Relaxed crystal structures

Sc6Pb5 (Ibam), relaxed in r2SCAN:
{"group": "Ibam", "cell": {"a": 8.955, "b": 19.373, "c": 6.229}, "sites": [["Sc", "8g", 0, 0.3046, 0.25], ["Sc", "8j", 0.1114, 0.1429, 0], ["Sc", "8j", 0.2324, 0.4404, 0], ["Pb", "4a", 0, 0, 0.25], ["Pb", "8j", 0.102, 0.5761, 0], ["Pb", "8j", 0.1964, 0.7939, 0]]}

Mg6Hg5 (Ibam), relaxed in r2SCAN:
{"group": "Ibam", "cell": {"a": 8.315, "b": 19.265, "c": 5.915}, "sites": [["Mg", "8g", 0, 0.31, 0.25], ["Mg", "8j", 0.1187, 0.1527, 0], ["Mg", "8j", 0.2451, 0.4294, 0], ["Hg", "4a", 0, 0, 0.25], ["Hg", "8j", 0.1069, 0.565, 0], ["Hg", "8j", 0.1976, 0.788, 0]]}

Na2Mg4Hg5 (Ibam), relaxed in r2SCAN:
{"group": "Ibam", "cell": {"a": 8.913, "b": 19.009, "c": 5.916}, "sites": [["Mg", "8g", 0, 0.3065, 0.25], ["Na", "8j", 0.1109, 0.1448, 0], ["Mg", "8j", 0.2398, 0.4349, 0], ["Hg", "4a", 0, 0, 0.25], ["Hg", "8j", 0.0952, 0.568, 0], ["Hg", "8j", 0.2086, 0.7856, 0]]}

Ca2Mg4Cd5 (Ibam), relaxed in PBEsol:
{"group": "Ibam", "cell": {"a": 9.126, "b": 19.529, "c": 5.804}, "sites": [["Mg", "8g", 0, 0.3082, 0.25], ["Ca", "8j", 0.1232, 0.1452, 0], ["Mg", "8j", 0.2461, 0.4356, 0], ["Cd", "4a", 0, 0, 0.25], ["Cd", "8j", 0.0801, 0.5635, 0], ["Cd", "8j", 0.2073, 0.7868, 0]]}

Mg6Hg3Ga2 (Ibam), relaxed in r2SCAN:
{"group": "Ibam", "cell": {"a": 8.234, "b": 19.114, "c": 5.785}, "sites": [["Mg", "8g", 0, 0.3165, 0.25], ["Mg", "8j", 0.1287, 0.1481, 0], ["Mg", "8j", 0.2454, 0.428, 0], ["Hg", "4a", 0, 0, 0.25], ["Ga", "8j", 0.0899, 0.5575, 0], ["Hg", "8j", 0.1902, 0.7856, 0]]}

Ca2Mg4Cd5 (Ibam), relaxed in r2SCAN:
{"group": "Ibam", "cell": {"a": 9.203, "b": 19.661, "c": 5.865}, "sites": [["Mg", "8g", 0, 0.3086, 0.25], ["Ca", "8j", 0.1241, 0.1454, 0], ["Mg", "8j", 0.2455, 0.4359, 0], ["Cd", "4a", 0, 0, 0.25], ["Cd", "8j", 0.0798, 0.5634, 0], ["Cd", "8j", 0.2067, 0.7869, 0]]}

Li6Cd5 (Ibam), relaxed in PBEsol:
{"group": "Ibam", "cell": {"a": 7.242, "b": 20.626, "c": 5.377}, "sites": [["Li", "8g", 0, 0.331, 0.25], ["Li", "8j", 0.1172, 0.1508, 0], ["Li", "8j", 0.251, 0.4139, 0], ["Cd", "4a", 0, 0, 0.25], ["Cd", "8j", 0.1352, 0.5513, 0], ["Cd", "8j", 0.1956, 0.7738, 0]]}

Ca2Mg4Zn5 (Ibam), relaxed in PBEsol:
{"group": "Ibam", "cell": {"a": 8.764, "b": 18.358, "c": 5.589}, "sites": [["Mg", "8g", 0, 0.3092, 0.25], ["Ca", "8j", 0.1302, 0.1435, 0], ["Mg", "8j", 0.2489, 0.4409, 0], ["Zn", "4a", 0, 0, 0.25], ["Zn", "8j", 0.0658, 0.5614, 0], ["Zn", "8j", 0.2065, 0.7875, 0]]}

Ca2Mg2Cd7 (Ibam), relaxed in PBEsol:
{"group": "Ibam", "cell": {"a": 9.203, "b": 19.354, "c": 5.742}, "sites": [["Cd", "8g", 0, 0.303, 0.25], ["Ca", "8j", 0.1234, 0.145, 0], ["Mg", "8j", 0.2471, 0.4403, 0], ["Cd", "4a", 0, 0, 0.25], ["Cd", "8j", 0.0754, 0.5661, 0], ["Cd", "8j", 0.2093, 0.7902, 0]]}

Ca2Mg7Hg2 (Ibam), relaxed in r2SCAN:
{"group": "Ibam", "cell": {"a": 8.777, "b": 21.098, "c": 5.877}, "sites": [["Mg", "8g", 0, 0.313, 0.25], ["Ca", "8j", 0.1254, 0.1591, 0], ["Mg", "8j", 0.2426, 0.4158, 0], ["Mg", "4a", 0, 0, 0.25], ["Mg", "8j", 0.1093, 0.5523, 0], ["Hg", "8j", 0.1975, 0.7847, 0]]}

Mg6Hg4Cd (Ibam), relaxed in r2SCAN:
{"group": "Ibam", "cell": {"a": 8.271, "b": 19.617, "c": 5.821}, "sites": [["Mg", "8g", 0, 0.3119, 0.25], ["Mg", "8j", 0.1179, 0.1542, 0], ["Mg", "8j", 0.2374, 0.4252, 0], ["Cd", "4a", 0, 0, 0.25], ["Hg", "8j", 0.1165, 0.5626, 0], ["Hg", "8j", 0.1968, 0.7864, 0]]}

Mg6CuHg4 (Ibam), relaxed in r2SCAN:
{"group": "Ibam", "cell": {"a": 8.675, "b": 18.228, "c": 5.739}, "sites": [["Mg", "8g", 0, 0.2986, 0.25], ["Mg", "8j", 0.1005, 0.1288, 0], ["Mg", "8j", 0.2633, 0.4444, 0], ["Cu", "4a", 0, 0, 0.25], ["Hg", "8j", 0.0884, 0.5723, 0], ["Hg", "8j", 0.2078, 0.7923, 0]]}

Mg7Hg4 (Ibam), relaxed in r2SCAN:
{"group": "Ibam", "cell": {"a": 7.919, "b": 20.246, "c": 5.927}, "sites": [["Mg", "8g", 0, 0.3138, 0.25], ["Mg", "8j", 0.1197, 0.1558, 0], ["Mg", "8j", 0.2268, 0.4185, 0], ["Mg", "4a", 0, 0, 0.25], ["Hg", "8j", 0.1387, 0.5559, 0], ["Hg", "8j", 0.1967, 0.7838, 0]]}

Na2Mg4Hg4Cd (Ibam), relaxed in r2SCAN:
{"group": "Ibam", "cell": {"a": 8.894, "b": 19.287, "c": 5.847}, "sites": [["Mg", "8g", 0, 0.3086, 0.25], ["Na", "8j", 0.11, 0.1474, 0], ["Mg", "8j", 0.2333, 0.4315, 0], ["Cd", "4a", 0, 0, 0.25], ["Hg", "8j", 0.1024, 0.5666, 0], ["Hg", "8j", 0.2081, 0.7846, 0]]}
